Relaxed structures from a DFT study of these cases:
- Ga in place of one Si atom in the top plane of the Co/Si-terminated CoSi(100) surface
- Ga in place of one Si atom 0.6 Å below the Co/Si-terminated CoSi(100) surface
- Ga in place of one Si atom 3.0 Å below the Co/Si-terminated CoSi(100) surface
- Ga in place of one Si atom 4.4 Å below the Co/Si-terminated CoSi(100) surface

They can include metastable forms, forms that only their symmetry keeps from distorting, and reference structures, such as a clean host or a free molecule. Many lattices were held, and may come from another functional. Learned potentials proposed many of the starting structures, and made any amorphous part.

A slab (40 Co, 1 Ga and 39 Si atoms), relaxed in rev-vdW-DF2 with the first 24 atoms held:
80
Lattice="8.833 0 0 0 8.833 0 0 0 23.3" pbc="T T F"
Co 3.776 1.568 5.5
Co 8.193 1.568 5.5
Co 3.776 5.985 5.5
Co 8.193 5.985 5.5
Si 2.903 3.722 5.555
Si 7.319 3.722 5.555
Si 2.903 8.139 5.555
Si 7.319 8.139 5.555
Si 1.514 1.514 6.374
Si 5.93 1.514 6.374
Co 0.64 3.776 6.428
Co 5.056 3.776 6.428
Si 1.514 5.93 6.374
Si 5.93 5.93 6.374
Co 0.64 8.193 6.428
Co 5.056 8.193 6.428
Co 2.848 2.848 7.708
Co 7.265 2.848 7.708
Co 2.848 7.265 7.708
Co 7.265 7.265 7.708
Si 3.722 0.695 7.763
Si 8.139 0.695 7.763
Si 3.722 5.111 7.763
Si 8.139 5.111 7.763
Co 1.576 0.632 8.633
Co 5.994 0.631 8.632
Si 0.688 2.892 8.568
Si 5.104 2.893 8.566
Co 1.576 5.045 8.632
Co 5.994 5.046 8.631
Si 0.688 7.309 8.565
Si 5.104 7.309 8.565
Co 3.778 1.555 9.921
Co 8.196 1.555 9.922
Co 3.778 5.97 9.918
Co 8.194 5.969 9.919
Si 2.9 3.706 9.978
Si 7.323 3.708 9.975
Si 2.903 8.125 9.972
Si 7.321 8.127 9.973
Si 1.513 1.501 10.794
Si 5.931 1.502 10.786
Co 0.643 3.753 10.842
Co 5.058 3.76 10.83
Si 1.512 5.916 10.785
Si 5.929 5.919 10.783
Co 0.64 8.173 10.826
Co 5.058 8.178 10.83
Co 2.838 2.837 12.134
Co 7.256 2.836 12.125
Co 2.84 7.252 12.118
Co 7.254 7.252 12.119
Si 3.722 0.674 12.192
Si 8.153 0.677 12.201
Si 3.724 5.09 12.191
Si 8.143 5.085 12.19
Co 1.575 0.641 13.008
Co 6.001 0.642 13.007
Si 0.705 2.885 13.039
Si 5.116 2.902 12.996
Co 1.575 5.07 13.009
Co 5.99 5.067 13.009
Si 0.692 7.314 12.993
Si 5.106 7.314 12.997
Co 3.772 1.579 14.295
Co 8.115 1.569 14.318
Co 3.72 5.988 14.307
Co 8.128 5.988 14.298
Si 2.887 3.725 14.531
Si 7.311 3.741 14.532
Si 2.89 8.176 14.517
Si 7.305 8.153 14.534
Co 5.096 3.801 15.112
Co 0.659 3.866 15.122
Co 0.661 8.15 15.11
Co 5.088 8.21 15.108
Si 5.897 1.594 15.163
Si 1.475 6.016 15.156
Si 5.883 6.013 15.161
Ga 1.457 1.596 15.387

A slab (40 Co, 1 Ga and 39 Si atoms), relaxed in rev-vdW-DF2 with the first 24 atoms held:
80
Lattice="8.833 0 0 0 8.833 0 0 0 23.3" pbc="T T F"
Co 3.776 1.568 5.5
Co 8.193 1.568 5.5
Co 3.776 5.985 5.5
Co 8.193 5.985 5.5
Si 2.903 3.722 5.555
Si 7.319 3.722 5.555
Si 2.903 8.139 5.555
Si 7.319 8.139 5.555
Si 1.514 1.514 6.374
Si 5.93 1.514 6.374
Co 0.64 3.776 6.428
Co 5.056 3.776 6.428
Si 1.514 5.93 6.374
Si 5.93 5.93 6.374
Co 0.64 8.193 6.428
Co 5.056 8.193 6.428
Co 2.848 2.848 7.708
Co 7.265 2.848 7.708
Co 2.848 7.265 7.708
Co 7.265 7.265 7.708
Si 3.722 0.695 7.763
Si 8.139 0.695 7.763
Si 3.722 5.111 7.763
Si 8.139 5.111 7.763
Co 1.576 0.632 8.631
Co 5.993 0.632 8.633
Si 0.688 2.894 8.567
Si 5.105 2.894 8.566
Co 1.577 5.048 8.633
Co 5.992 5.048 8.634
Si 0.688 7.309 8.565
Si 5.104 7.308 8.566
Co 3.783 1.553 9.916
Co 8.194 1.556 9.92
Co 3.778 5.968 9.924
Co 8.195 5.97 9.919
Si 2.906 3.71 9.973
Si 7.319 3.709 9.977
Si 2.905 8.125 9.972
Si 7.32 8.125 9.97
Si 1.513 1.502 10.783
Si 5.928 1.506 10.79
Co 0.644 3.759 10.835
Co 5.058 3.759 10.837
Si 1.516 5.918 10.79
Si 5.926 5.918 10.789
Co 0.644 8.177 10.828
Co 5.058 8.177 10.827
Co 2.839 2.828 12.104
Co 7.254 2.839 12.13
Co 2.84 7.256 12.123
Co 7.257 7.257 12.116
Si 3.729 0.676 12.194
Si 8.146 0.678 12.182
Si 3.714 5.078 12.213
Si 8.144 5.094 12.183
Co 1.582 0.649 13.015
Co 5.997 0.645 13.009
Si 0.721 2.906 13.019
Si 5.091 2.905 13.028
Co 1.566 5.076 13.019
Co 5.99 5.069 13.013
Si 0.697 7.317 12.996
Si 5.113 7.319 12.993
Co 3.754 1.521 14.322
Co 8.15 1.55 14.296
Co 3.745 6.027 14.311
Co 8.148 5.995 14.295
Si 7.338 3.728 14.468
Si 7.315 8.153 14.526
Si 2.897 8.158 14.553
Ga 2.945 3.755 14.768
Co 0.612 3.791 15.132
Co 0.678 8.208 15.112
Co 5.112 8.209 15.114
Si 1.466 1.586 15.167
Si 5.914 1.572 15.17
Co 5.228 3.795 15.167
Si 1.463 6.01 15.162
Si 5.906 6.028 15.164

A slab (40 Co, 1 Ga and 39 Si atoms), relaxed in rev-vdW-DF2 with the first 24 atoms held:
80
Lattice="8.833 0 0 0 8.833 0 0 0 23.3" pbc="T T F"
Co 3.776 1.568 5.5
Co 8.193 1.568 5.5
Co 3.776 5.985 5.5
Co 8.193 5.985 5.5
Si 2.903 3.722 5.555
Si 7.319 3.722 5.555
Si 2.903 8.139 5.555
Si 7.319 8.139 5.555
Si 1.514 1.514 6.374
Si 5.93 1.514 6.374
Co 0.64 3.776 6.428
Co 5.056 3.776 6.428
Si 1.514 5.93 6.374
Si 5.93 5.93 6.374
Co 0.64 8.193 6.428
Co 5.056 8.193 6.428
Co 2.848 2.848 7.708
Co 7.265 2.848 7.708
Co 2.848 7.265 7.708
Co 7.265 7.265 7.708
Si 3.722 0.695 7.763
Si 8.139 0.695 7.763
Si 3.722 5.111 7.763
Si 8.139 5.111 7.763
Co 1.579 0.632 8.639
Co 5.998 0.63 8.63
Si 0.689 2.893 8.571
Si 5.11 2.897 8.564
Co 1.575 5.047 8.631
Co 5.994 5.045 8.632
Si 0.69 7.312 8.57
Si 5.106 7.306 8.566
Co 3.784 1.574 9.881
Co 8.196 1.556 9.925
Co 3.776 5.965 9.918
Co 8.192 5.97 9.92
Si 2.899 3.71 9.983
Si 7.312 3.704 9.98
Si 2.912 8.126 9.985
Si 7.324 8.125 9.976
Si 1.519 1.511 10.806
Si 5.922 1.493 10.794
Co 0.628 3.766 10.837
Co 5.057 3.758 10.841
Si 1.502 5.914 10.785
Si 5.928 5.915 10.788
Co 0.644 8.18 10.834
Co 5.085 8.15 10.809
Co 7.241 2.838 12.137
Co 2.807 2.897 12.147
Co 2.811 7.207 12.124
Co 7.255 7.25 12.129
Ga 3.716 0.678 12.218
Si 8.146 0.682 12.199
Si 3.716 5.087 12.203
Si 8.13 5.09 12.201
Co 6.044 0.647 13.045
Si 0.674 2.905 13.019
Si 5.086 2.892 13.022
Co 1.553 5.071 13.038
Co 5.981 5.066 13.025
Si 0.68 7.321 13.013
Si 5.105 7.321 12.996
Co 1.503 0.663 13.057
Co 8.126 1.585 14.342
Co 3.712 6.001 14.317
Co 8.131 5.99 14.32
Co 3.703 1.604 14.408
Si 2.876 8.176 14.539
Si 7.295 3.749 14.551
Si 2.877 3.76 14.561
Si 7.303 8.153 14.551
Co 0.657 3.806 15.136
Co 5.083 3.815 15.13
Co 0.659 8.209 15.143
Co 5.08 8.218 15.113
Si 1.45 1.605 15.197
Si 5.875 1.607 15.182
Si 1.461 6.018 15.182
Si 5.875 6.023 15.17

A slab (40 Co, 1 Ga and 39 Si atoms), relaxed in rev-vdW-DF2 with the first 24 atoms held:
80
Lattice="8.833 0 0 0 8.833 0 0 0 23.3" pbc="T T F"
Co 3.776 1.568 5.5
Co 8.193 1.568 5.5
Co 3.776 5.985 5.5
Co 8.193 5.985 5.5
Si 2.903 3.722 5.555
Si 7.319 3.722 5.555
Si 2.903 8.139 5.555
Si 7.319 8.139 5.555
Si 1.514 1.514 6.374
Si 5.93 1.514 6.374
Co 0.64 3.776 6.428
Co 5.056 3.776 6.428
Si 1.514 5.93 6.374
Si 5.93 5.93 6.374
Co 0.64 8.193 6.428
Co 5.056 8.193 6.428
Co 2.848 2.848 7.708
Co 7.265 2.848 7.708
Co 2.848 7.265 7.708
Co 7.265 7.265 7.708
Si 3.722 0.695 7.763
Si 8.139 0.695 7.763
Si 3.722 5.111 7.763
Si 8.139 5.111 7.763
Co 1.577 0.622 8.623
Co 5.993 0.61 8.582
Si 0.697 2.904 8.565
Si 5.103 2.887 8.578
Co 5.996 5.044 8.639
Co 1.576 5.055 8.634
Si 0.685 7.313 8.569
Si 5.105 7.307 8.569
Co 3.722 1.56 9.904
Co 8.251 1.572 9.907
Co 3.768 5.977 9.916
Co 8.195 5.982 9.925
Si 2.904 3.719 9.983
Si 7.326 3.712 9.994
Si 2.899 8.13 9.982
Si 7.313 8.141 9.979
Si 1.526 1.511 10.796
Ga 5.933 1.509 10.792
Co 0.652 3.777 10.844
Si 1.513 5.933 10.793
Si 5.936 5.935 10.794
Co 5.038 8.127 10.843
Co 0.639 8.189 10.842
Co 5.046 3.82 10.853
Co 2.852 2.848 12.141
Co 2.839 7.259 12.14
Co 7.267 7.269 12.14
Si 3.743 0.679 12.194
Si 8.147 0.697 12.21
Co 7.298 2.881 12.176
Si 3.729 5.107 12.212
Si 8.154 5.11 12.208
Co 1.59 0.66 13.028
Si 0.708 2.911 13.018
Si 5.133 2.909 13.013
Co 1.584 5.082 13.033
Co 6.004 5.084 13.038
Si 0.696 7.331 13.015
Si 5.119 7.323 13.021
Co 6.014 0.64 13.09
Co 3.747 1.575 14.32
Co 8.162 1.58 14.341
Co 3.737 5.994 14.332
Co 8.156 5.999 14.333
Si 2.912 3.744 14.539
Si 7.329 3.751 14.55
Si 2.908 8.165 14.544
Si 7.326 8.164 14.572
Co 0.699 3.805 15.133
Co 5.109 3.802 15.133
Co 0.695 8.221 15.132
Co 5.101 8.211 15.147
Si 1.494 1.603 15.182
Si 5.9 1.606 15.205
Si 1.485 6.023 15.183
Si 5.899 6.017 15.191
